Relaxed structures: Im-3m W(110) on Pca21 HfO2(100)

11 cells of W(110) on 3 of HfO2(100), with [1-13] along [001]; the film is strained by +1.5% and −3.8% in the plane and +1.0% along its normal. The learned potential PET-MAD placed the film on the substrate, for up to three pairs of terminations. DFT then relaxed up to 6 Å on each side of the interface, with the rest of the substrate held and the rest of the film rigid, and the same atoms of each slab alone.

The interface (Hf42O84W66), relaxed in r2SCAN+rVV10:
192
Lattice="0 5.0371 0 -15.0441 0 0 0 0 44.8" pbc="T T F"
O -15.03 3.817 7.038
O -10.015 3.817 7.038
O -5 3.817 7.038
O -12.581 1.127 7.224
O -7.566 1.127 7.224
O -2.552 1.127 7.224
Hf -13.841 2.534 7.973
Hf -8.826 2.534 7.973
Hf -3.812 2.534 7.973
Hf -11.252 4.989 8.154
Hf -6.237 4.989 8.154
Hf -1.223 4.989 8.154
O -12.324 3.434 8.841
O -7.309 3.434 8.841
O -2.295 3.434 8.841
O -14.961 1.286 9.089
O -9.947 1.286 9.089
O -4.932 1.286 9.089
O -14.935 3.794 9.628
O -9.92 3.794 9.628
O -4.905 3.794 9.628
O -12.306 0.844 9.967
O -7.291 0.844 9.967
O -2.277 0.844 9.967
Hf -11.226 2.518 10.563
Hf -6.211 2.518 10.563
Hf -1.196 2.518 10.563
Hf -13.865 5.009 10.888
Hf -8.851 5.009 10.888
Hf -3.836 5.009 10.888
O -12.864 3.27 11.46
O -7.85 3.27 11.46
O -2.835 3.27 11.46
O -10.213 1.26 11.88
O -5.198 1.26 11.88
O -0.183 1.26 11.88
O -10.221 3.772 12.187
O -5.206 3.772 12.187
O -0.191 3.772 12.187
O -12.898 0.694 12.675
O -7.884 0.694 12.675
O -2.869 0.694 12.675
Hf -13.879 2.522 13.193
Hf -8.864 2.522 13.193
Hf -3.85 2.522 13.193
Hf -11.194 0.003 13.534
Hf -6.18 0.003 13.534
Hf -1.165 0.003 13.534
O -12.175 3.213 14.052
O -7.16 3.213 14.052
O -2.146 3.213 14.052
O -14.841 1.261 14.59
O -9.826 1.261 14.59
O -4.812 1.261 14.59
O -14.841 3.779 14.749
O -9.826 3.779 14.749
O -4.812 3.779 14.749
O -12.175 0.694 15.286
O -7.16 0.694 15.286
O -2.146 0.694 15.286
Hf -11.194 2.522 15.804
Hf -6.18 2.522 15.804
Hf -1.165 2.522 15.804
Hf -13.879 0.003 16.145
Hf -8.864 0.003 16.145
Hf -3.85 0.003 16.145
O -12.898 3.213 16.664
O -7.884 3.213 16.664
O -2.869 3.213 16.664
O -10.232 1.261 17.201
O -5.218 1.261 17.201
O -0.203 1.261 17.201
O -10.232 3.779 17.36
O -5.218 3.779 17.36
O -0.203 3.779 17.36
O -12.898 0.694 17.897
O -7.884 0.694 17.897
O -2.869 0.694 17.897
Hf -13.879 2.522 18.416
Hf -8.864 2.522 18.416
Hf -3.85 2.522 18.416
Hf -11.194 0.003 18.757
Hf -6.18 0.003 18.757
Hf -1.165 0.003 18.757
O -12.175 3.213 19.275
O -7.16 3.213 19.275
O -2.146 3.213 19.275
O -9.818 1.228 19.788
O -14.841 1.256 19.796
O -4.816 1.29 19.82
O -9.827 3.738 19.935
O -14.867 3.778 20.027
O -4.801 3.821 20.003
O -12.183 0.674 20.525
O -7.12 0.668 20.547
O -2.157 0.737 20.507
Hf -11.197 2.492 21.015
Hf -6.147 2.552 21.03
Hf -1.205 2.532 21.07
Hf -8.849 4.949 21.315
Hf -3.839 0.064 21.419
Hf -13.873 5.024 21.381
O -7.881 3.074 21.875
O -12.878 3.219 21.902
O -2.847 3.364 21.91
O -10.216 1.174 22.346
O -0.116 1.3 22.384
O -5.172 1.375 22.467
O -10.225 3.68 22.502
O -0.166 3.81 22.724
O -5.241 3.917 22.711
O -8.019 0.386 23.137
O -2.779 0.985 23.091
O -12.897 0.661 23.228
Hf -8.849 2.331 23.572
Hf -13.815 2.511 23.689
Hf -3.922 2.616 23.755
Hf -1.161 0.14 23.928
Hf -11.159 4.91 23.881
Hf -6.227 0.272 23.983
O -6.94 2.253 24.372
O -12.037 3.145 24.404
O -2.407 3.696 24.44
O -10.101 1.277 24.995
O -0.267 1.736 25.023
O -9.204 3.849 24.951
W -6.81 2.106 26.402
W -12.384 3.153 26.413
W -2.79 3.944 26.401
W -15.031 3.505 26.543
W -13.714 0.794 26.572
W -4.149 1.59 26.567
W -9.636 2.646 26.603
W -5.493 4.366 26.591
W -8.151 4.842 26.59
W -11.092 0.436 26.718
W -1.491 1.222 26.671
W -3.482 0.307 28.835
W -6.206 0.789 28.811
W -8.914 1.247 28.776
W -11.695 1.743 28.818
W -14.411 2.175 28.783
W -2.123 2.615 28.801
W -4.841 3.06 28.789
W -7.587 3.525 28.764
W -10.33 4.007 28.799
W -13.074 4.464 28.805
W -0.767 4.9 28.777
W -13.748 0.795 31.041
W -8.272 4.91 31.047
W -11.001 0.341 31.054
W -1.429 1.251 31.052
W -4.164 1.704 31.061
W -6.898 2.163 31.054
W -9.633 2.624 31.055
W -12.383 3.091 31.064
W -0.072 3.536 31.061
W -2.805 3.994 31.061
W -5.546 4.447 31.05
W -3.486 0.333 33.309
W -6.221 0.79 33.309
W -8.956 1.248 33.309
W -11.691 1.706 33.309
W -14.427 2.164 33.309
W -2.118 2.622 33.309
W -4.853 3.08 33.309
W -7.588 3.538 33.309
W -10.324 3.996 33.309
W -13.059 4.454 33.309
W -0.75 4.912 33.309
W -11.006 0.331 35.556
W -13.742 0.789 35.556
W -1.433 1.247 35.556
W -4.168 1.705 35.556
W -6.903 2.163 35.556
W -9.639 2.621 35.556
W -12.374 3.079 35.556
W -0.065 3.537 35.556
W -2.8 3.994 35.556
W -5.536 4.452 35.556
W -8.271 4.91 35.556
W -3.485 0.33 37.734
W -6.22 0.788 37.734
W -8.955 1.246 37.734
W -11.69 1.704 37.734
W -14.426 2.162 37.734
W -2.117 2.619 37.734
W -4.852 3.077 37.734
W -7.587 3.535 37.734
W -10.323 3.993 37.734
W -13.058 4.451 37.734
W -0.749 4.909 37.734

The strained slab of Im-3m W(110) alone (W66), relaxed in r2SCAN+rVV10:
66
Lattice="0 5.0371 0 -15.0441 0 0 0 0 25.6" pbc="T T F"
W -10.991 0.321 7.231
W -13.726 0.779 7.231
W -1.418 1.237 7.231
W -4.153 1.695 7.231
W -6.888 2.153 7.231
W -9.624 2.611 7.231
W -12.359 3.069 7.231
W -0.05 3.526 7.231
W -2.786 3.984 7.231
W -5.521 4.442 7.231
W -8.256 4.9 7.231
W -3.47 0.322 9.412
W -6.205 0.78 9.412
W -8.94 1.238 9.412
W -11.676 1.696 9.412
W -14.411 2.154 9.412
W -2.102 2.611 9.412
W -4.838 3.069 9.412
W -7.573 3.527 9.412
W -10.308 3.985 9.412
W -13.043 4.443 9.412
W -0.735 4.901 9.412
W -10.992 0.322 11.679
W -13.727 0.78 11.679
W -1.419 1.238 11.679
W -4.154 1.696 11.679
W -6.889 2.154 11.679
W -9.624 2.612 11.679
W -12.36 3.07 11.679
W -0.051 3.527 11.679
W -2.786 3.986 11.679
W -5.522 4.443 11.679
W -8.257 4.901 11.679
W -3.47 0.322 13.931
W -6.206 0.78 13.931
W -8.941 1.238 13.931
W -11.676 1.696 13.931
W -14.412 2.154 13.931
W -2.103 2.612 13.931
W -4.838 3.07 13.931
W -7.573 3.528 13.931
W -10.309 3.986 13.931
W -13.044 4.444 13.931
W -0.735 4.901 13.931
W -10.991 0.321 16.179
W -13.726 0.779 16.179
W -1.417 1.237 16.179
W -4.153 1.695 16.179
W -6.888 2.153 16.179
W -9.623 2.611 16.179
W -12.359 3.068 16.179
W -0.05 3.526 16.179
W -2.785 3.984 16.179
W -5.52 4.442 16.179
W -8.256 4.9 16.179
W -3.469 0.32 18.356
W -6.205 0.778 18.356
W -8.94 1.236 18.356
W -11.675 1.694 18.356
W -14.41 2.151 18.356
W -2.102 2.609 18.356
W -4.837 3.067 18.356
W -7.572 3.525 18.356
W -10.307 3.983 18.356
W -13.043 4.441 18.356
W -0.734 4.899 18.356
